Relaxed structures: I4mm BaSrTi2O6(110) [perovskite (100)] on R-3m NaTmS2(10-14)

2 cells of BaSrTi2O6(110) on 2 of NaTmS2(10-14), with [1-10] along [1-210]; the film is strained by +0.2% and −1.2% in the plane and +0.7% along its normal. The learned potential PET-MAD placed the film on the substrate, for up to three pairs of terminations. DFT then relaxed up to 6 Å on each side of the interface, with the rest of the substrate held and the rest of the film rigid, and the same atoms of each slab alone.

The interface (10 Ba, 14 Na, 60 O, 28 S, 10 Sr, 20 Ti and 14 Tm atoms), relaxed in r2SCAN+rVV10:
156
Lattice="7.792 0 0 0 7.9459 0 0 0 50.4" pbc="T T F"
S 1.951 6.443 6.654
S 5.847 6.443 6.654
Na 0.003 4.378 6.784
Na 3.899 4.378 6.784
S 1.949 2.208 6.866
S 5.845 2.208 6.866
Tm 0.001 0.276 6.953
Tm 3.897 0.276 6.953
S 0 0.431 9.601
S 3.896 0.431 9.601
Tm 1.948 2.361 9.6
Tm 5.844 2.361 9.6
Na 1.947 6.289 9.594
Na 5.843 6.289 9.594
S -0.001 4.237 9.692
S 3.895 4.237 9.692
S 1.948 2.413 12.368
S 5.844 2.413 12.368
Na 0 0.305 12.452
Na 3.896 0.305 12.452
Tm 0 4.278 12.452
Tm 3.896 4.278 12.452
S 1.948 6.143 12.535
S 5.844 6.143 12.535
S 0 4.323 15.15
S 3.896 4.323 15.15
Na 1.948 2.215 15.233
Na 5.844 2.215 15.233
Tm 1.948 6.188 15.233
Tm 5.844 6.188 15.233
S 0 0.107 15.316
S 3.896 0.107 15.316
S 1.948 6.233 17.931
S 5.844 6.233 17.931
Tm 0 0.152 18.014
Tm 3.896 0.152 18.014
Na 0 4.125 18.014
Na 3.896 4.125 18.014
S 1.948 2.018 18.098
S 5.844 2.018 18.098
S 0 0.19 20.693
S 3.896 0.193 20.702
Na 1.946 5.978 20.728
Na 5.846 5.978 20.728
Tm 1.943 2.091 20.77
Tm 5.848 2.091 20.77
S 0 3.883 21.038
S 3.896 3.884 21.068
S 1.936 1.996 23.453
S 5.869 1.994 23.452
S 1.926 5.743 23.467
S 5.86 5.744 23.467
Na 7.79 7.848 23.551
Na 3.892 7.856 23.632
Tm 3.887 3.908 24.036
Tm 7.784 3.918 24.132
O 0.008 1.786 25.847
O 3.908 2.237 25.761
O 1.686 3.833 25.812
O 6.115 3.829 25.812
O 3.897 5.516 25.758
Ti 1.948 6.015 25.834
Ti 5.809 6.014 25.834
Ti 1.884 1.941 25.889
Ti 5.804 1.952 25.888
O 7.79 5.911 25.862
O 2.166 7.829 25.933
O 5.611 7.831 25.934
O 1.983 1.881 27.831
O 5.804 1.886 27.828
Sr 7.774 3.978 27.831
Ba 7.774 7.88 27.818
Ba 3.878 3.924 27.86
O 5.814 5.847 27.851
O 1.968 5.851 27.852
Sr 3.877 7.908 27.897
O 3.891 1.862 29.817
O 7.786 1.897 29.805
Ti 1.926 1.974 29.831
Ti 5.823 1.977 29.832
O 1.957 3.849 29.832
O 5.817 3.85 29.826
O 7.785 5.839 29.796
Ti 1.928 5.95 29.811
O 3.889 5.877 29.842
Ti 5.825 5.948 29.811
O 1.916 7.833 29.819
O 5.858 7.833 29.823
O 1.946 1.88 31.796
O 5.842 1.889 31.796
Sr 3.871 3.945 31.789
Ba 7.773 3.921 31.791
O 1.946 5.862 31.796
O 5.842 5.853 31.796
Ba 3.877 7.894 31.791
Sr 7.767 7.918 31.789
O 0.007 1.869 33.768
O 3.903 1.865 33.794
Ti 1.912 1.983 33.772
Ti 5.808 1.983 33.773
O 1.962 3.842 33.772
O 5.856 3.842 33.789
O 0.007 5.838 33.794
O 3.903 5.842 33.768
Ti 1.911 5.956 33.773
Ti 5.808 5.956 33.772
O 1.96 7.815 33.789
O 5.858 7.815 33.772
O 1.946 1.889 35.768
O 5.842 1.88 35.768
Ba 3.877 3.921 35.763
Sr 7.767 3.945 35.761
O 1.946 5.853 35.768
O 5.842 5.862 35.768
Sr 3.871 7.918 35.761
Ba 7.773 7.894 35.763
O 3.903 1.869 37.74
Ti 1.911 1.983 37.745
Ti 5.808 1.983 37.743
O 5.858 3.842 37.743
O 0.007 5.842 37.74
Ti 1.912 5.956 37.743
Ti 5.808 5.956 37.745
O 1.962 7.815 37.743
O 0.007 1.865 37.766
O 1.96 3.842 37.761
O 3.903 5.838 37.766
O 5.856 7.815 37.761
O 1.934 1.881 39.714
O 5.856 1.882 39.713
Sr 3.874 3.946 39.692
Ba 7.778 3.918 39.69
O 1.96 5.855 39.713
O 5.83 5.854 39.714
Ba 3.882 7.891 39.69
Sr 7.77 7.919 39.692
O 3.891 1.885 41.699
O 7.788 1.907 41.738
Ti 1.931 1.954 41.745
Ti 5.821 1.955 41.745
O 1.96 3.872 41.727
O 5.819 3.872 41.723
Ti 1.925 5.928 41.745
O 3.892 5.88 41.738
Ti 5.827 5.927 41.745
O 7.787 5.858 41.699
O 1.923 7.845 41.723
O 5.856 7.845 41.727
Sr 7.775 3.943 43.388
Sr 3.879 7.916 43.388
O 1.979 1.873 43.651
O 5.809 1.885 43.652
Ba 3.883 3.921 43.669
O 5.875 5.846 43.651
O 1.913 5.858 43.652
Ba 7.779 7.894 43.669

The strained slab of I4mm BaSrTi2O6(110) [perovskite (100)] alone (10 Ba, 60 O, 10 Sr and 20 Ti atoms), relaxed in r2SCAN+rVV10:
100
Lattice="7.792 0 0 0 7.9459 0 0 0 32" pbc="T T F"
O 0.018 1.87 7.093
O 3.917 1.862 7.116
O 1.924 3.828 7.148
O 0.022 5.835 7.116
O 3.915 5.843 7.093
O 5.82 7.801 7.147
Ti 1.902 2.022 7.226
Ti 5.81 2.02 7.227
O 5.887 3.827 7.153
Ti 1.911 5.992 7.227
Ti 5.796 5.995 7.226
O 1.99 7.8 7.153
Sr 7.773 3.971 8.95
Sr 3.876 7.944 8.949
Ba 3.881 3.941 9.03
Ba 7.777 7.914 9.03
O 1.942 1.907 9.088
O 5.842 1.906 9.089
O 1.946 5.879 9.089
O 5.838 5.88 9.088
O 3.886 1.894 11.058
O 7.783 1.893 11.088
Ti 1.932 2.011 11.09
Ti 5.827 2.012 11.089
O 1.947 3.869 11.083
O 5.825 3.869 11.075
O 3.887 5.865 11.089
O 7.783 5.867 11.058
Ti 1.931 5.985 11.089
Ti 5.828 5.984 11.09
O 1.929 7.843 11.075
O 5.843 7.842 11.083
O 1.945 1.906 13.044
O 5.841 1.915 13.044
Ba 7.772 3.948 13.039
Sr 3.87 3.972 13.037
O 1.945 5.888 13.044
O 5.841 5.879 13.044
Ba 3.876 7.921 13.039
Sr 7.766 7.945 13.037
O 0.006 1.896 15.017
O 3.902 1.891 15.042
Ti 1.911 2.009 15.02
Ti 5.807 2.009 15.021
O 1.961 3.868 15.02
O 5.855 3.869 15.037
O 0.006 5.864 15.042
O 3.902 5.869 15.017
Ti 1.911 5.982 15.021
Ti 5.807 5.982 15.02
O 1.959 7.841 15.037
O 5.857 7.841 15.02
O 1.945 1.915 17.017
O 5.841 1.906 17.016
Ba 3.876 3.948 17.011
Sr 7.766 3.972 17.009
O 1.945 5.879 17.016
O 5.841 5.888 17.017
Sr 3.87 7.945 17.009
Ba 7.772 7.921 17.011
O 0.006 1.891 19.014
O 3.902 1.896 18.988
Ti 1.911 2.009 18.993
Ti 5.807 2.009 18.992
O 1.959 3.869 19.009
O 5.857 3.868 18.992
O 0.006 5.869 18.988
O 3.902 5.864 19.014
Ti 1.911 5.982 18.992
Ti 5.807 5.982 18.993
O 1.961 7.841 18.992
O 5.855 7.841 19.009
Ba 7.777 3.944 20.938
Sr 3.873 3.972 20.94
Ba 3.881 7.917 20.938
Sr 7.769 7.945 20.94
O 1.933 1.907 20.962
O 5.855 1.908 20.961
O 1.959 5.881 20.961
O 5.829 5.88 20.962
O 3.89 1.911 22.947
O 7.787 5.884 22.947
O 7.787 1.934 22.986
Ti 1.93 1.98 22.993
Ti 5.821 1.982 22.993
O 1.959 3.899 22.975
O 5.818 3.899 22.971
O 3.891 5.907 22.986
Ti 1.924 5.955 22.993
Ti 5.826 5.953 22.993
O 1.922 7.872 22.971
O 5.855 7.872 22.975
Sr 7.774 3.97 24.636
Sr 3.878 7.943 24.636
O 1.978 1.9 24.899
O 5.808 1.911 24.9
Ba 3.882 3.948 24.918
O 1.912 5.884 24.9
O 5.874 5.873 24.899
Ba 7.778 7.921 24.918

The interface (10 Ba, 14 Na, 60 O, 28 S, 10 Sr, 20 Ti and 14 Tm atoms), relaxed in r2SCAN+rVV10:
156
Lattice="7.792 0 0 0 7.9459 0 0 0 51.2" pbc="T T F"
S 1.951 6.443 6.816
S 5.847 6.443 6.816
Na 0.003 4.378 6.946
Na 3.899 4.378 6.946
S 1.949 2.208 7.027
S 5.845 2.208 7.027
Tm 0.001 0.276 7.114
Tm 3.897 0.276 7.114
S 0 0.431 9.763
S 3.896 0.431 9.763
Tm 1.948 2.361 9.761
Tm 5.844 2.361 9.761
Na 1.947 6.289 9.755
Na 5.843 6.289 9.755
S -0.001 4.237 9.854
S 3.895 4.237 9.854
S 1.948 2.413 12.53
S 5.844 2.413 12.53
Na 0 0.305 12.613
Na 3.896 0.305 12.613
Tm 0 4.278 12.613
Tm 3.896 4.278 12.613
S 1.948 6.143 12.697
S 5.844 6.143 12.697
S 0 4.323 15.311
S 3.896 4.323 15.311
Na 1.948 2.215 15.395
Na 5.844 2.215 15.395
Tm 1.948 6.188 15.395
Tm 5.844 6.188 15.395
S 0 0.107 15.478
S 3.896 0.107 15.478
S 1.948 6.233 18.092
S 5.844 6.233 18.092
Tm 0 0.152 18.176
Tm 3.896 0.152 18.176
Na 0 4.125 18.176
Na 3.896 4.125 18.176
S 1.948 2.018 18.259
S 5.844 2.018 18.259
S 0.002 0.219 20.875
S 3.895 0.219 20.875
Tm 5.844 2.109 20.934
Na 1.948 6.013 20.903
Tm 1.948 2.097 20.972
Na 5.844 6.024 20.99
S 0.003 3.919 21.13
S 3.894 3.919 21.131
S 5.845 2.131 23.62
S 1.949 5.822 23.635
Na 0.004 7.92 23.697
Na 3.893 7.92 23.697
S 1.949 2.1 23.766
S 5.845 5.863 23.847
Tm 0.003 4.028 23.966
Tm 3.894 4.028 23.965
O 0.012 3.991 26.227
O 3.886 3.99 26.229
O 0.012 0.053 26.578
O 3.886 0.052 26.578
Ba 5.843 1.969 26.554
Ba 1.947 6.028 26.558
Sr 1.947 2.009 26.669
Sr 5.844 5.984 26.692
Ti 0.002 0.003 28.411
Ti 3.892 0.003 28.41
O 1.95 4.006 28.387
O 5.846 4.027 28.373
O 1.949 0.04 28.535
O 5.845 0.048 28.528
O 0 2.068 28.458
O 3.898 2.067 28.462
Ti 3.892 3.979 28.465
Ti 7.789 3.976 28.466
O 0.001 5.982 28.46
O 3.897 5.981 28.456
O 0.004 4.021 30.403
O 3.899 4.025 30.402
O 0.002 0.061 30.487
O 3.904 0.056 30.489
Sr 5.833 1.925 30.465
Ba 1.944 1.986 30.463
Sr 1.937 6.009 30.461
Ba 5.839 5.994 30.461
O 1.963 0.077 32.44
O 5.859 0.073 32.414
O 0.02 2.073 32.435
O 3.918 2.073 32.418
Ti 3.868 3.932 32.418
Ti 7.763 3.932 32.419
O 1.963 4.046 32.414
O 5.859 4.05 32.44
O 0.022 6.046 32.418
O 3.916 6.046 32.435
Ti 3.867 7.905 32.419
Ti 7.764 7.905 32.418
O 0.006 0.053 34.414
O 3.902 0.062 34.414
Sr 1.931 1.97 34.407
Ba 5.833 1.994 34.409
O 0.006 4.035 34.414
O 3.902 4.026 34.414
Sr 5.827 5.943 34.407
Ba 1.937 5.966 34.409
O 1.963 0.073 36.387
O 5.859 0.077 36.412
O 0.022 2.073 36.39
O 3.916 2.073 36.407
Ti 3.867 3.932 36.391
Ti 7.764 3.932 36.39
O 5.859 4.046 36.387
O 1.963 4.05 36.412
O 0.02 6.046 36.407
O 3.918 6.046 36.39
Ti 3.868 7.905 36.39
Ti 7.763 7.905 36.391
O 0.006 0.062 38.386
O 3.902 0.053 38.386
Ba 1.937 1.994 38.381
Sr 5.827 1.97 38.379
O 0.006 4.026 38.386
O 3.902 4.035 38.386
Sr 1.931 5.943 38.379
Ba 5.833 5.966 38.381
O 5.858 0.083 40.34
O 3.919 2.082 40.342
Ti 3.866 3.927 40.333
Ti 7.761 3.926 40.333
O 1.962 4.056 40.34
O 0.023 6.055 40.342
Ti 3.865 7.899 40.333
Ti 7.762 7.9 40.333
O 1.963 0.092 40.376
O 7.789 2.08 40.356
O 5.859 4.065 40.376
O 3.893 6.054 40.356
O 0.005 0.061 42.335
O 3.907 0.063 42.334
O 0.011 4.036 42.334
O 3.901 4.034 42.335
Ba 5.833 1.997 42.385
Ba 1.937 5.97 42.385
Sr 1.93 1.968 42.466
Sr 5.826 5.941 42.466
Ti 3.849 3.92 44.198
Ti 7.756 3.922 44.195
Ti 3.86 7.895 44.195
Ti 7.745 7.893 44.198
O 1.987 0.108 44.324
O 5.881 0.095 44.344
O 0.055 2.113 44.281
O 3.891 2.112 44.287
O 1.985 4.068 44.344
O 5.883 4.08 44.324
O 3.951 6.086 44.281
O 7.787 6.085 44.287

The strained slab of I4mm BaSrTi2O6(110) [perovskite (100)] alone (10 Ba, 60 O, 10 Sr and 20 Ti atoms), relaxed in r2SCAN+rVV10:
100
Lattice="7.792 0 0 0 7.9459 0 0 0 32" pbc="T T F"
O 0.026 0.069 7.092
O 3.879 0.065 7.092
Ba 5.843 2.013 7.075
O 3.922 4.041 7.092
O 7.774 4.039 7.091
Ba 1.947 5.985 7.075
Sr 1.947 1.998 7.356
Sr 5.843 5.971 7.356
Ti 0.001 0.011 9.001
Ti 3.893 0.01 9
O 5.847 0.042 9.019
O 1.951 0.063 9.042
O 3.918 2.048 9.027
O 7.775 2.049 9.026
O 1.951 4.015 9.019
Ti 3.897 3.985 9
O 5.847 4.036 9.042
Ti 7.788 3.982 9
O 0.021 6.021 9.027
O 3.879 6.021 9.026
O 3.91 0.067 11.029
O 7.791 0.07 11.028
O 0.014 4.04 11.029
O 3.895 4.043 11.028
Ba 1.944 2.014 11.06
Sr 5.834 1.988 11.052
Sr 1.938 5.961 11.052
Ba 5.841 5.987 11.06
O 1.965 0.09 13.018
O 5.861 0.085 12.992
O 0.022 2.086 13.013
O 3.921 2.086 12.995
Ti 3.87 3.945 12.995
Ti 7.766 3.945 12.996
O 1.965 4.058 12.992
O 5.861 4.063 13.018
O 0.025 6.059 12.995
O 3.918 6.059 13.013
Ti 3.87 7.918 12.996
Ti 7.766 7.918 12.995
O 0.008 0.066 14.992
O 3.904 0.075 14.992
Sr 1.933 1.982 14.985
Ba 5.835 2.006 14.987
O 0.008 4.048 14.992
O 3.904 4.039 14.992
Ba 1.939 5.979 14.987
Sr 5.829 5.955 14.985
O 1.965 0.085 16.964
O 5.861 0.09 16.99
O 0.025 2.086 16.967
O 3.918 2.086 16.985
Ti 3.87 3.945 16.968
Ti 7.766 3.945 16.967
O 1.965 4.063 16.99
O 5.861 4.058 16.964
O 0.022 6.059 16.985
O 3.921 6.059 16.967
Ti 3.87 7.918 16.967
Ti 7.766 7.918 16.968
O 0.008 0.075 18.964
O 3.904 0.066 18.964
Ba 1.939 2.006 18.959
Sr 5.829 1.982 18.957
O 0.008 4.039 18.964
O 3.904 4.048 18.964
Sr 1.933 5.955 18.957
Ba 5.835 5.979 18.959
O 5.86 0.096 20.918
O -0.001 2.093 20.933
O 3.921 2.094 20.92
Ti 3.869 3.94 20.91
Ti 7.763 3.939 20.91
O 1.964 4.069 20.918
O 0.025 6.067 20.92
O 3.895 6.066 20.933
Ti 3.867 7.912 20.91
Ti 7.765 7.913 20.91
O 1.965 0.105 20.954
O 5.861 4.078 20.954
O 0.007 0.074 22.912
O 3.909 0.076 22.911
O 0.013 4.049 22.911
O 3.903 4.047 22.912
Sr 1.932 1.98 23.043
Ba 5.835 2.009 22.963
Ba 1.939 5.982 22.963
Sr 5.828 5.953 23.043
Ti 3.851 3.932 24.775
Ti 7.758 3.935 24.773
Ti 3.862 7.908 24.773
Ti 7.747 7.905 24.775
O 1.989 0.12 24.901
O 5.883 0.108 24.921
O 0.057 2.126 24.858
O 3.893 2.124 24.865
O 1.987 4.081 24.921
O 5.885 4.093 24.901
O 3.953 6.099 24.858
O 7.789 6.097 24.865
